Relaxed surfaces of NaNbB2O6 (Cmc21)

Miller indices refer to the conventional cell with roughly a = 7.5 Å, b = 9.6 Å, c = 8.8 Å. A slab's termination, or an adsorbate's site, needn't be the most stable one. Unless it was free, the lattice is the bulk crystal's, which may come from another functional.

A (001) slab (16 B, 8 Na, 8 Nb and 48 O atoms), relaxed in r2SCAN with the first 46 atoms held:
80
Lattice="7.4212 0 0 0 9.8406 0 0 0 33.081" pbc="T T F"
O 2.392 2.126 11.975
O 5.03 2.126 11.975
O 1.319 7.046 11.975
O 6.102 7.046 11.975
Na 0 2.552 12.287
Na 3.711 7.472 12.287
O 0 4.652 13.13
O 3.711 9.572 13.13
Nb 3.711 1.449 13.326
Nb 0 6.369 13.326
O 2.352 1.86 14.664
O 5.069 1.86 14.664
O 0 1.978 14.696
O 1.358 6.781 14.664
O 6.063 6.781 14.664
O 3.711 6.898 14.696
B 1.222 2.229 15.311
B 6.199 2.229 15.311
B 2.489 7.149 15.311
B 4.933 7.149 15.311
O 1.319 2.794 16.54
O 6.102 2.794 16.54
O 2.392 7.715 16.54
O 5.03 7.715 16.54
Na 3.711 2.368 16.852
Na 0 7.288 16.852
O 3.711 0.269 17.695
O 0 5.189 17.695
Nb 0 3.471 17.891
Nb 3.711 8.391 17.891
O 1.358 3.06 19.23
O 6.063 3.06 19.23
O 2.352 7.98 19.23
O 5.069 7.98 19.23
O 3.711 2.943 19.262
O 0 7.863 19.262
B 2.489 2.692 19.876
B 4.933 2.692 19.876
B 1.222 7.612 19.876
B 6.199 7.612 19.876
O 2.392 2.126 21.106
O 5.03 2.126 21.106
O 1.319 7.046 21.106
O 6.102 7.046 21.106
Na 0 2.552 21.417
Na 3.711 7.472 21.417
O 0.897 2.192 7.693
O 2.813 7.112 7.693
Na 3.128 1.886 7.865
Na 0.583 6.806 7.865
O 7.178 4.812 8.154
O 3.954 9.732 8.154
Nb 0.118 3.242 8.879
Nb 3.592 8.163 8.879
O 6.037 2.46 9.861
O 5.095 7.381 9.861
O 3.7 2.734 10.058
O 0.01 7.655 10.058
O 1.449 3.434 10.274
O 2.262 8.354 10.274
B 4.928 2.422 10.655
B 6.203 7.342 10.655
B 2.519 2.76 10.799
B 1.192 7.681 10.799
O 0 4.646 22.155
O 3.711 9.566 22.155
Nb 3.711 1.41 22.485
Nb 0 6.33 22.485
O 0 0.96 22.983
O 3.711 5.881 22.983
O 2.237 1.643 23.787
O 5.184 1.644 23.787
O 1.474 6.563 23.787
O 5.948 6.564 23.787
B 0.927 1.494 23.938
B 6.494 1.494 23.938
B 2.784 6.414 23.938
B 4.637 6.415 23.938
O 0 1.918 24.906
O 3.711 6.839 24.906

A (310) slab (20 B, 10 Na, 10 Nb and 60 O atoms), relaxed in r2SCAN with the first 40 atoms held:
100
Lattice="9.1305 0 0 0 15.2201 0 0 0 28.0991" pbc="T T F"
O 4.225 5.032 11.716
Nb 8.986 6.177 12.004
B 1.841 1.863 12.179
Na 3.382 7.068 12.228
B 1.841 12.003 12.208
O 3.07 12.575 12.252
O 5.76 12.842 12.279
O 3.07 2.389 12.411
O 5.792 7.626 12.368
O 5.76 2.636 12.514
O 1.194 1.231 13.186
O 7.636 1.479 13.289
O 1.226 11.462 13.332
O 1.194 6.245 13.421
O 7.636 6.512 13.448
B 6.406 2.004 13.521
B 6.406 7.084 13.492
Na 7.947 12.019 13.472
Nb 4.421 12.91 13.696
O 8.791 14.055 13.984
O 4.225 14.576 14.115
Nb 8.986 0.501 14.403
Na 3.382 1.392 14.627
B 1.841 6.327 14.607
B 1.841 11.407 14.579
O 3.07 6.899 14.651
O 5.76 7.166 14.678
O 5.792 1.949 14.767
O 3.07 11.932 14.81
O 5.76 12.18 14.913
O 1.194 10.774 15.585
O 1.226 5.785 15.731
O 7.636 11.022 15.688
O 1.194 0.568 15.821
O 7.636 0.836 15.847
B 6.406 1.408 15.891
Na 7.947 6.342 15.871
B 6.406 11.547 15.92
Nb 4.421 7.234 16.095
O 8.791 8.378 16.383
O 5.251 7.735 7.511
O 2.764 9.289 7.792
B 1.588 9.555 8.395
O 1.011 10.781 8.436
O 4.989 10.576 8.581
Nb 4.422 8.693 8.673
Na 7.709 8.313 8.757
O 7.353 10.827 8.926
O 8.935 13.388 8.924
O 0.947 8.511 9.104
B 6.066 11.189 9.133
O 2.937 3.25 9.614
Nb 8.962 11.835 9.626
Na 3.388 12.159 9.825
O 5.766 3.358 9.913
B 1.757 7.697 9.899
O 3.107 7.837 9.947
O 5.699 12.223 10.011
B 2.004 2.662 10.163
O 5.757 8.435 10.151
O 1.173 6.809 10.732
O 1.172 1.977 10.885
O 7.655 7.247 10.906
Na 7.642 2.646 11.044
O 1.283 11.845 10.974
B 6.405 7.745 11.129
Nb 4.55 3.408 11.196
O 7.737 12.084 11.231
B 6.425 12.411 11.18
O 8.787 4.506 11.584
O 4.221 8.904 16.515
B 1.86 1 16.919
O 3.171 1.327 16.868
Nb 9.115 10.003 16.903
B 1.84 5.665 16.971
O 5.848 1.566 17.125
Na 3.076 10.764 17.055
O 3.09 6.164 17.193
O 5.737 11.433 17.214
O 5.738 6.602 17.367
O 1.192 4.975 17.948
B 6.569 10.749 17.936
O 1.134 1.188 18.089
O 7.672 5.573 18.152
B 6.322 5.714 18.2
O 1.201 10.053 18.186
Na 7.953 1.252 18.274
Nb 4.396 1.576 18.473
O 7.502 10.161 18.485
B 1.501 2.222 18.966
O 5.512 4.9 18.995
O 4.37 0.023 19.175
O 2.788 2.584 19.173
Na 3.143 5.098 19.342
Nb 8.987 4.718 19.426
O 0.424 2.835 19.518
O 5.577 2.63 19.664
B 6.153 3.856 19.704
O 7.329 4.122 20.307
O 0.685 5.676 20.588
